Relaxed structures from a DFT study of the fcc Cu(111) / 11 atomic planes of N-terminated rock-salt TiN(111) / fcc Cu(111) junction

They can include metastable forms and reference structures, such as a clean host or a free molecule. Learned potentials proposed many of the starting structures, and made any amorphous part.

The stack (Cu128N54Ti45), relaxed in r2SCAN under constraints:
227
Lattice="9.0703 0 0 -4.5351 7.8551 0 0 0 45" pbc="T T F"
Cu 3.125 0.515 6.5
Cu 0.683 1.119 6.5
Cu 7.311 1.724 6.5
Cu 4.869 2.328 6.5
Cu 2.427 2.932 6.5
Cu -0.015 3.536 6.5
Cu 6.614 4.141 6.5
Cu 4.172 4.745 6.5
Cu 1.73 5.349 6.5
Cu -0.712 5.953 6.5
Cu -3.154 6.558 6.5
Cu 3.474 7.162 6.5
Cu 1.032 7.766 6.5
Cu 1.73 0.112 8.572
Cu 8.358 0.717 8.572
Cu 5.916 1.321 8.572
Cu 3.474 1.925 8.572
Cu 1.032 2.529 8.572
Cu -1.41 3.134 8.572
Cu 5.218 3.738 8.572
Cu 2.776 4.342 8.572
Cu 0.334 4.946 8.572
Cu -2.108 5.55 8.572
Cu 4.52 6.155 8.572
Cu 2.078 6.759 8.572
Cu -0.364 7.363 8.572
Cu 6.953 0.311 10.635
Cu 4.52 0.904 10.625
Cu 2.084 1.515 10.634
Cu -0.363 2.13 10.626
Cu 6.259 2.726 10.631
Cu 3.821 3.333 10.634
Cu 1.382 3.934 10.635
Cu -1.066 4.533 10.636
Cu 5.551 5.143 10.624
Cu 3.117 5.753 10.635
Cu 0.675 6.346 10.635
Cu -1.77 6.947 10.633
Cu -4.21 7.569 10.634
Cu 3.115 0.467 12.7
Cu 0.713 1.134 12.7
Cu 7.331 1.735 12.693
Cu 4.859 2.294 12.693
Cu 2.432 2.91 12.711
Cu 0 3.546 12.721
Cu 6.58 4.155 12.693
Cu 4.141 4.752 12.719
Cu 1.722 5.346 12.711
Cu -0.742 5.947 12.712
Cu -3.199 6.577 12.699
Cu 3.475 7.179 12.712
Cu 1.026 7.739 12.72
Cu 8.49 0.731 14.711
Cu 5.996 1.294 14.697
Cu 3.412 1.791 14.71
Cu -1.439 3.222 14.697
Cu 5.144 3.673 14.696
Cu -2.202 5.665 14.71
Cu 1.005 2.531 14.811
Cu 2.708 4.259 14.783
Cu 0.288 5.033 14.785
Cu 4.514 6.132 14.806
Cu 2.167 6.744 14.786
Cu -0.354 7.372 14.807
N 0.216 1.001 16.472
N 3.254 0.976 16.474
N 1.718 3.593 16.459
N -2.822 6.213 16.474
N 0.213 6.234 16.459
N 3.252 6.218 16.458
N 6.26 0.979 16.559
N -1.29 3.603 16.559
N 4.748 3.608 16.559
Ti 1.728 0.114 17.388
Ti 6.263 2.731 17.433
Ti 1.729 5.35 17.417
Ti 4.749 0.114 17.499
Ti 7.782 0.129 17.456
Ti 0.216 2.728 17.502
Ti 3.25 2.719 17.454
Ti -1.312 5.347 17.452
Ti 4.755 5.351 17.5
N 1.73 1.852 18.772
N 4.747 1.855 18.796
N 7.778 1.854 18.795
N 0.223 4.485 18.781
N 3.227 4.477 18.78
N 6.264 4.48 18.796
N -1.3 7.093 18.774
N 1.731 7.083 18.78
N 4.753 7.097 18.772
Ti 0.225 0.969 19.988
Ti 3.221 0.985 19.989
Ti 6.269 0.988 19.997
Ti -1.303 3.602 19.994
Ti 1.736 3.609 19.99
Ti 4.751 3.598 19.991
Ti -2.802 6.238 19.99
Ti 0.22 6.209 19.985
Ti 3.229 6.223 19.988
N 1.729 0.11 21.198
N 4.751 0.11 21.193
N 7.773 0.11 21.195
N 0.217 2.732 21.193
N 3.239 2.729 21.195
N 6.263 2.729 21.198
N -1.295 5.348 21.194
N 1.727 5.348 21.194
N 4.751 5.348 21.193
Ti 1.726 1.851 22.404
Ti 4.751 1.862 22.409
Ti 7.778 1.857 22.407
Ti 0.218 4.482 22.416
Ti 3.235 4.475 22.411
Ti 6.264 4.471 22.41
Ti -1.295 7.094 22.41
Ti 1.73 7.089 22.416
Ti 4.749 7.099 22.402
N 0.216 0.984 23.625
N 3.24 0.985 23.625
N 6.263 0.985 23.626
N -1.295 3.603 23.623
N 1.727 3.601 23.626
N 4.751 3.603 23.621
N -2.808 6.223 23.626
N 0.215 6.223 23.621
N 3.24 6.222 23.625
Ti 1.724 0.124 24.832
Ti 4.745 0.094 24.83
Ti 7.786 0.11 24.833
Ti 0.209 2.724 24.829
Ti 3.246 2.73 24.827
Ti 6.263 2.734 24.828
Ti -1.278 5.348 24.828
Ti 4.746 5.344 24.821
Ti 1.717 5.362 24.832
N 1.721 1.848 26.038
N 4.752 1.852 26.023
N 7.786 1.855 26.039
N 0.212 4.481 26.048
N 3.237 4.48 26.023
N 6.267 4.478 26.023
N -1.291 7.093 26.045
N 1.727 7.092 26.046
N 4.747 7.104 26.038
Ti 6.259 0.983 27.326
Ti 1.726 3.604 27.325
Ti -2.805 6.218 27.31
Ti 0.218 0.984 27.401
Ti 3.254 0.985 27.367
Ti -1.306 3.616 27.359
Ti 4.75 3.603 27.385
Ti 0.213 6.214 27.431
Ti 3.233 6.205 27.366
N 4.765 0.116 28.341
N 3.234 2.731 28.254
N 6.267 2.728 28.261
N 1.729 5.337 28.334
N 4.755 5.355 28.268
N 1.734 0.094 28.354
N 7.767 0.117 28.366
N 0.223 2.738 28.359
N -1.316 5.356 28.362
Cu 6.496 0.12 30.009
Cu -0.774 1.965 30.021
Cu 0.929 3.68 30.041
Cu -2.206 6.712 29.987
Cu 4.313 7.344 30.022
Cu 4.145 0.603 30.116
Cu 1.658 1.19 30.058
Cu 5.862 2.584 30.121
Cu 3.37 3.035 30.127
Cu -1.466 4.438 30.1
Cu 5.01 4.957 30.119
Cu 2.493 5.516 30.107
Cu 2.688 0.283 32.111
Cu 0.215 0.89 32.107
Cu 6.864 1.487 32.097
Cu 4.429 2.087 32.128
Cu 1.945 2.685 32.11
Cu -0.498 3.319 32.108
Cu 6.149 3.948 32.126
Cu 3.678 4.508 32.125
Cu 1.228 5.096 32.127
Cu -1.171 5.763 32.115
Cu -3.614 6.359 32.091
Cu 3.001 6.915 32.103
Cu 0.605 7.511 32.116
Cu 7.893 0.482 34.183
Cu 5.459 1.09 34.194
Cu 3.008 1.699 34.187
Cu 0.557 2.299 34.186
Cu 7.187 2.901 34.185
Cu 4.751 3.509 34.188
Cu 2.305 4.104 34.197
Cu -0.144 4.716 34.186
Cu -2.58 5.331 34.193
Cu 4.059 5.925 34.182
Cu 1.616 6.519 34.186
Cu -0.823 7.139 34.186
Cu -3.27 7.743 34.184
Cu 6.49 0.077 36.248
Cu 4.048 0.681 36.248
Cu 1.606 1.286 36.248
Cu -0.836 1.89 36.248
Cu 5.793 2.494 36.248
Cu 3.351 3.098 36.248
Cu 0.909 3.702 36.248
Cu -1.533 4.307 36.248
Cu 5.095 4.911 36.248
Cu 2.653 5.515 36.248
Cu 0.211 6.119 36.248
Cu -2.231 6.724 36.248
Cu 4.397 7.328 36.248
Cu 2.653 0.278 38.32
Cu 0.211 0.883 38.32
Cu 6.839 1.487 38.32
Cu 4.397 2.091 38.32
Cu 1.955 2.695 38.32
Cu -0.487 3.3 38.32
Cu 6.141 3.904 38.32
Cu 3.699 4.508 38.32
Cu 1.257 5.112 38.32
Cu -1.185 5.717 38.32
Cu -3.627 6.321 38.32
Cu 3.002 6.925 38.32
Cu 0.56 7.529 38.32

The stack (Cu128N54Ti45), relaxed in r2SCAN under constraints:
227
Lattice="9.0703 0 0 -4.5351 7.8551 0 0 0 45" pbc="T T F"
Cu 5.233 0.201 6.5
Cu 2.791 0.806 6.5
Cu 0.349 1.41 6.5
Cu 6.977 2.014 6.5
Cu 4.535 2.618 6.5
Cu 2.093 3.223 6.5
Cu -0.349 3.827 6.5
Cu 6.279 4.431 6.5
Cu 3.837 5.035 6.5
Cu 1.395 5.64 6.5
Cu -1.047 6.244 6.5
Cu -3.489 6.848 6.5
Cu 3.14 7.452 6.5
Cu 1.395 0.403 8.572
Cu 8.024 1.007 8.572
Cu 5.582 1.611 8.572
Cu 3.14 2.216 8.572
Cu 0.698 2.82 8.572
Cu -1.744 3.424 8.572
Cu 4.884 4.028 8.572
Cu 2.442 4.632 8.572
Cu 0 5.237 8.572
Cu -2.442 5.841 8.572
Cu 4.186 6.445 8.572
Cu 1.744 7.049 8.572
Cu -0.698 7.654 8.572
Cu 6.641 0.597 10.631
Cu 4.194 1.192 10.623
Cu 1.74 1.81 10.626
Cu -0.695 2.432 10.622
Cu 5.927 3.02 10.616
Cu 3.472 3.612 10.634
Cu -1.403 4.849 10.633
Cu 5.211 5.435 10.623
Cu -2.097 7.25 10.627
Cu 4.532 7.854 10.625
Cu 1.037 4.235 10.652
Cu 2.782 6.031 10.652
Cu 0.355 6.644 10.652
Cu 5.298 0.22 12.726
Cu 2.807 0.828 12.686
Cu 0.318 1.421 12.684
Cu 6.982 2.039 12.67
Cu 4.546 2.601 12.673
Cu 2.042 3.222 12.729
Cu -0.403 3.883 12.727
Cu 6.25 4.435 12.671
Cu 3.811 4.97 12.728
Cu -1.031 6.29 12.73
Cu -3.486 6.828 12.685
Cu 3.16 7.417 12.725
Cu 1.39 5.641 12.788
Cu 5.932 3.032 14.644
Cu 1.395 0.415 14.666
Cu 7.914 1.018 14.691
Cu 3.201 2.318 14.697
Cu 0.491 2.848 14.713
Cu -2.399 5.754 14.697
Cu 4.266 6.27 14.712
Cu -0.581 7.831 14.715
Cu 2.374 4.582 14.866
Cu -0.024 5.33 14.868
Cu 1.823 7.029 14.859
N 1.4 5.661 16.443
N 4.423 0.421 16.519
N 7.428 0.415 16.467
N -0.109 3.046 16.52
N 5.934 3.043 16.517
N 2.912 3.064 16.465
N -1.606 5.651 16.466
N 4.421 5.663 16.521
N 1.4 0.424 16.56
Ti -0.122 1.293 17.42
Ti 2.915 1.306 17.422
Ti 5.921 1.302 17.426
Ti -1.622 3.897 17.426
Ti 4.435 3.923 17.429
Ti -3.13 6.526 17.424
Ti 1.404 3.903 17.465
Ti -0.12 6.531 17.455
Ti 2.915 6.539 17.458
N 1.403 2.175 18.778
N 4.42 2.172 18.77
N 7.447 2.169 18.77
N -0.111 4.794 18.769
N 2.91 4.791 18.768
N 5.938 4.793 18.771
N -1.621 7.403 18.78
N 1.401 7.406 18.77
N 4.42 7.409 18.779
Ti 1.399 0.431 19.975
Ti 4.429 0.424 19.981
Ti 7.441 0.43 19.978
Ti -0.11 3.049 19.984
Ti 5.934 3.045 19.981
Ti 2.919 3.052 19.981
Ti -1.622 5.653 19.978
Ti 1.402 5.661 19.987
Ti 4.415 5.661 19.984
N -0.112 1.298 21.181
N 2.911 1.299 21.18
N 5.935 1.301 21.184
N -1.624 3.918 21.184
N 1.4 3.916 21.184
N 4.426 3.918 21.184
N -3.133 6.538 21.178
N -0.113 6.538 21.182
N 2.913 6.539 21.183
Ti 1.399 2.175 22.395
Ti 4.421 2.171 22.391
Ti 7.448 2.174 22.391
Ti -0.11 4.795 22.394
Ti 2.911 4.788 22.389
Ti 5.934 4.789 22.392
Ti -1.622 7.409 22.402
Ti 1.405 7.407 22.394
Ti 4.424 7.407 22.397
N 1.399 0.429 23.606
N 4.428 0.429 23.609
N 7.445 0.429 23.612
N -0.111 3.045 23.612
N 2.914 3.047 23.614
N 5.936 3.043 23.612
N -1.622 5.659 23.607
N 1.402 5.662 23.615
N 4.422 5.661 23.611
Ti -0.109 1.291 24.816
Ti 2.909 1.296 24.811
Ti 5.93 1.3 24.821
Ti -1.618 3.923 24.819
Ti 1.402 3.915 24.826
Ti 4.426 3.922 24.824
Ti -3.128 6.539 24.803
Ti -0.118 6.54 24.812
Ti 2.91 6.538 24.821
N 1.404 2.18 26.024
N 4.413 2.176 26.022
N 7.45 2.174 26.009
N -0.1 4.796 26.025
N 2.91 4.788 26.029
N 5.932 4.793 26.02
N -1.621 7.408 26.025
N 1.402 7.401 26.021
N 4.425 7.402 26.019
Ti 1.408 0.427 27.297
Ti 4.423 0.42 27.325
Ti -1.632 5.666 27.307
Ti 4.434 5.678 27.326
Ti 7.45 0.436 27.363
Ti -0.114 3.042 27.36
Ti 2.921 3.034 27.359
Ti 5.938 3.047 27.36
Ti 1.394 5.671 27.353
N 5.928 1.3 28.244
N -0.102 1.292 28.266
N 2.892 1.286 28.349
N -1.62 3.928 28.261
N 4.418 3.919 28.315
N 2.932 6.534 28.316
N 1.4 3.932 28.358
N -3.125 6.532 28.367
N -0.111 6.542 28.35
Cu 2.861 4.628 29.938
Cu 1.839 0.451 30.042
Cu 0.401 5.308 30.005
Cu 4.654 6.478 30.025
Cu -0.572 1.094 30.12
Cu 6.014 1.578 30.128
Cu 3.529 2.159 30.063
Cu 1.083 2.928 30.073
Cu -1.394 3.503 30.119
Cu 5.226 3.984 30.101
Cu -2.075 5.881 30.063
Cu 2.273 7.055 30.09
Cu -0.243 7.623 30.082
Cu 5.669 0.194 32.133
Cu 3.23 0.808 32.125
Cu 0.799 1.46 32.124
Cu 7.4 2.046 32.139
Cu 4.95 2.62 32.135
Cu 2.53 3.253 32.101
Cu 0.06 3.863 32.121
Cu -2.409 4.463 32.133
Cu 4.234 5.074 32.095
Cu 1.816 5.645 32.092
Cu -0.64 6.243 32.115
Cu -3.074 6.892 32.116
Cu 3.582 7.493 32.128
Cu 0.429 0.031 34.197
Cu 7.055 0.627 34.201
Cu 4.617 1.224 34.201
Cu 2.181 1.838 34.192
Cu -0.269 2.442 34.198
Cu 6.352 3.044 34.202
Cu 3.915 3.653 34.189
Cu 1.474 4.25 34.186
Cu -0.978 4.852 34.198
Cu 5.647 5.468 34.191
Cu 3.212 6.069 34.187
Cu 0.772 6.658 34.19
Cu -1.667 7.269 34.192
Cu 1.827 0.429 36.255
Cu 8.455 1.034 36.255
Cu 6.013 1.638 36.255
Cu 3.571 2.242 36.255
Cu 1.129 2.846 36.255
Cu -1.313 3.451 36.255
Cu 5.316 4.055 36.255
Cu 2.874 4.659 36.255
Cu 0.432 5.263 36.255
Cu -2.01 5.867 36.255
Cu 4.618 6.472 36.255
Cu 2.176 7.076 36.255
Cu -0.266 7.68 36.255
Cu 5.664 0.228 38.327
Cu 3.222 0.832 38.327
Cu 0.78 1.436 38.327
Cu 7.409 2.041 38.327
Cu 4.967 2.645 38.327
Cu 2.525 3.249 38.327
Cu 0.083 3.853 38.327
Cu -2.359 4.458 38.327
Cu 4.269 5.062 38.327
Cu 1.827 5.666 38.327
Cu -0.615 6.27 38.327
Cu -3.057 6.875 38.327
Cu 3.571 7.479 38.327

One of the parted halves (Cu65N54Ti45), relaxed in r2SCAN with the first 26 atoms held:
164
Lattice="9.0703 0 0 -4.5351 7.8551 0 0 0 45" pbc="T T F"
Cu -0.009 0.071 6.5
Cu 6.62 0.676 6.5
Cu 4.178 1.28 6.5
Cu 1.736 1.884 6.5
Cu -0.706 2.488 6.5
Cu 5.922 3.093 6.5
Cu 3.48 3.697 6.5
Cu 1.038 4.301 6.5
Cu -1.404 4.905 6.5
Cu 5.224 5.51 6.5
Cu 2.782 6.114 6.5
Cu 0.34 6.718 6.5
Cu -2.102 7.322 6.5
Cu 5.224 0.273 8.572
Cu 2.782 0.877 8.572
Cu 0.34 1.481 8.572
Cu 6.968 2.086 8.572
Cu 4.526 2.69 8.572
Cu 2.084 3.294 8.572
Cu -0.357 3.898 8.572
Cu 6.271 4.503 8.572
Cu 3.829 5.107 8.572
Cu 1.387 5.711 8.572
Cu -1.055 6.315 8.572
Cu -3.497 6.92 8.572
Cu 3.131 7.524 8.572
Cu 1.381 0.461 10.638
Cu 8.01 1.067 10.636
Cu 5.572 1.686 10.634
Cu 3.129 2.285 10.628
Cu 0.689 2.879 10.627
Cu -1.746 3.491 10.635
Cu 4.878 4.098 10.633
Cu 2.426 4.699 10.626
Cu -0.012 5.307 10.637
Cu -2.452 5.907 10.642
Cu 4.168 6.507 10.632
Cu 1.72 7.121 10.637
Cu -0.714 7.726 10.641
Cu 9.044 0.043 12.715
Cu 6.599 0.684 12.716
Cu 4.191 1.295 12.706
Cu 1.748 1.858 12.698
Cu -0.699 2.454 12.701
Cu 5.948 3.111 12.71
Cu 3.484 3.707 12.693
Cu 1.026 4.276 12.694
Cu -1.398 4.901 12.72
Cu 5.215 5.519 12.715
Cu 2.74 6.116 12.695
Cu 0.307 6.728 12.732
Cu -2.11 7.31 12.73
Cu 0.387 1.431 14.745
Cu 4.581 2.751 14.72
Cu 2.111 3.255 14.703
Cu -0.39 3.801 14.744
Cu 3.767 5.177 14.716
Cu 1.299 5.65 14.722
Cu 5.242 0.268 14.825
Cu 2.886 0.861 14.752
Cu 6.982 2.082 14.798
Cu 6.232 4.559 14.779
Cu -1.084 6.261 14.848
Cu -3.512 6.968 14.833
Cu 3.069 7.544 14.757
N 0.641 0.419 16.488
N 3.694 0.412 16.505
N 6.691 0.42 16.462
N -0.891 3.017 16.501
N 5.189 3.027 16.545
N -2.383 5.656 16.46
N 0.642 5.656 16.546
N 2.149 3.032 16.594
N 3.668 5.658 16.573
Ti 0.64 2.156 17.501
Ti 3.671 2.17 17.475
Ti 6.695 2.159 17.546
Ti -0.858 4.768 17.471
Ti 2.154 4.78 17.474
Ti 5.175 4.773 17.483
Ti -2.379 7.405 17.461
Ti 0.653 7.408 17.523
Ti 3.655 7.398 17.511
N 2.157 1.276 18.81
N 5.178 1.283 18.815
N 8.204 1.284 18.81
N 0.633 3.906 18.815
N 3.673 3.906 18.823
N 6.692 3.913 18.809
N -0.874 6.522 18.804
N 2.154 6.528 18.817
N 5.19 6.529 18.805
Ti 0.638 0.415 20.019
Ti 3.666 0.419 20.018
Ti 6.697 0.418 20.036
Ti -0.871 3.032 20.027
Ti 2.154 3.034 20.019
Ti 5.179 3.025 20.026
Ti -2.375 5.65 20.01
Ti 0.645 5.652 20.019
Ti 3.667 5.656 20.021
N 0.647 2.16 21.22
N 3.664 2.161 21.219
N 6.69 2.161 21.225
N -0.867 4.779 21.217
N 2.156 4.776 21.218
N 5.179 4.779 21.218
N -2.38 7.395 21.214
N 0.641 7.394 21.22
N 3.67 7.393 21.222
Ti 2.16 1.283 22.431
Ti 5.177 1.287 22.428
Ti 8.203 1.284 22.427
Ti 0.641 3.907 22.428
Ti 3.667 3.904 22.428
Ti 6.692 3.909 22.432
Ti -0.872 6.521 22.435
Ti 2.155 6.522 22.428
Ti 5.181 6.525 22.432
N 0.643 0.415 23.659
N 3.668 0.416 23.658
N 6.692 0.414 23.659
N -0.868 3.031 23.658
N 2.155 3.033 23.656
N 5.178 3.031 23.658
N -2.38 5.649 23.658
N 0.646 5.649 23.657
N 3.666 5.65 23.657
Ti 0.645 2.158 24.885
Ti 3.666 2.155 24.89
Ti 6.69 2.159 24.889
Ti -0.867 4.781 24.885
Ti 2.155 4.777 24.889
Ti 5.182 4.777 24.882
Ti -2.379 7.391 24.879
Ti 0.639 7.394 24.881
Ti 3.67 7.391 24.89
N 2.156 1.288 25.996
N 5.18 1.288 25.997
N 8.201 1.286 25.997
N 0.644 3.904 25.996
N 3.666 3.904 25.995
N 6.691 3.903 25.997
N -0.867 6.523 25.998
N 2.156 6.523 25.997
N 5.176 6.524 25.997
Ti 0.643 0.415 27.541
Ti 3.667 0.415 27.54
Ti 6.69 0.415 27.541
Ti -0.869 3.033 27.541
Ti 2.155 3.033 27.541
Ti 5.179 3.033 27.541
Ti -2.38 5.652 27.54
Ti 0.643 5.652 27.541
Ti 3.667 5.652 27.541
N 0.643 2.16 28.275
N 3.667 2.16 28.275
N 6.69 2.16 28.276
N -0.869 4.779 28.275
N 2.155 4.779 28.275
N 5.179 4.778 28.274
N -2.38 7.397 28.274
N 0.643 7.397 28.275
N 3.667 7.397 28.276

One of the parted halves (Cu65), relaxed in r2SCAN with the first 26 atoms held:
65
Lattice="9.0703 0 0 -4.5351 7.8551 0 0 0 45" pbc="T T F"
Cu 4.474 0.363 36.3
Cu 2.032 0.967 36.3
Cu -0.41 1.571 36.3
Cu 6.218 2.176 36.3
Cu 3.776 2.78 36.3
Cu 1.334 3.384 36.3
Cu -1.108 3.988 36.3
Cu 5.52 4.593 36.3
Cu 3.078 5.197 36.3
Cu 0.636 5.801 36.3
Cu -1.806 6.405 36.3
Cu 4.822 7.009 36.3
Cu 2.38 7.614 36.3
Cu 0.636 0.564 38.372
Cu 7.264 1.169 38.372
Cu 4.822 1.773 38.372
Cu 2.38 2.377 38.372
Cu -0.062 2.981 38.372
Cu 6.567 3.585 38.372
Cu 4.125 4.19 38.372
Cu 1.683 4.794 38.372
Cu -0.759 5.398 38.372
Cu -3.201 6.002 38.372
Cu 3.427 6.607 38.372
Cu 0.985 7.211 38.372
Cu -1.457 7.815 38.372
Cu 4.47 0.359 30.119
Cu 2.027 0.963 30.12
Cu -0.414 1.567 30.122
Cu 6.214 2.171 30.12
Cu 3.772 2.775 30.121
Cu 1.331 3.38 30.12
Cu -1.113 3.983 30.123
Cu 5.515 4.588 30.122
Cu 3.072 5.193 30.12
Cu 0.633 5.796 30.118
Cu -1.811 6.401 30.123
Cu 4.818 7.005 30.121
Cu 2.375 7.609 30.117
Cu 0.634 0.561 32.172
Cu 7.262 1.167 32.171
Cu 4.821 1.77 32.17
Cu 2.379 2.376 32.171
Cu -0.063 2.978 32.172
Cu 6.562 3.583 32.173
Cu 4.121 4.187 32.171
Cu 1.679 4.792 32.172
Cu -0.762 5.396 32.172
Cu -3.203 5.999 32.173
Cu 3.424 6.604 32.171
Cu 0.981 7.208 32.169
Cu -1.46 7.814 32.171
Cu 8.308 0.16 34.236
Cu 5.866 0.764 34.235
Cu 3.425 1.37 34.236
Cu 0.982 1.974 34.237
Cu -1.461 2.578 34.236
Cu 5.167 3.182 34.237
Cu 2.726 3.788 34.236
Cu 0.284 4.391 34.237
Cu -2.157 4.994 34.237
Cu 4.471 5.599 34.236
Cu 2.028 6.203 34.236
Cu -0.414 6.808 34.236
Cu -2.855 7.411 34.237
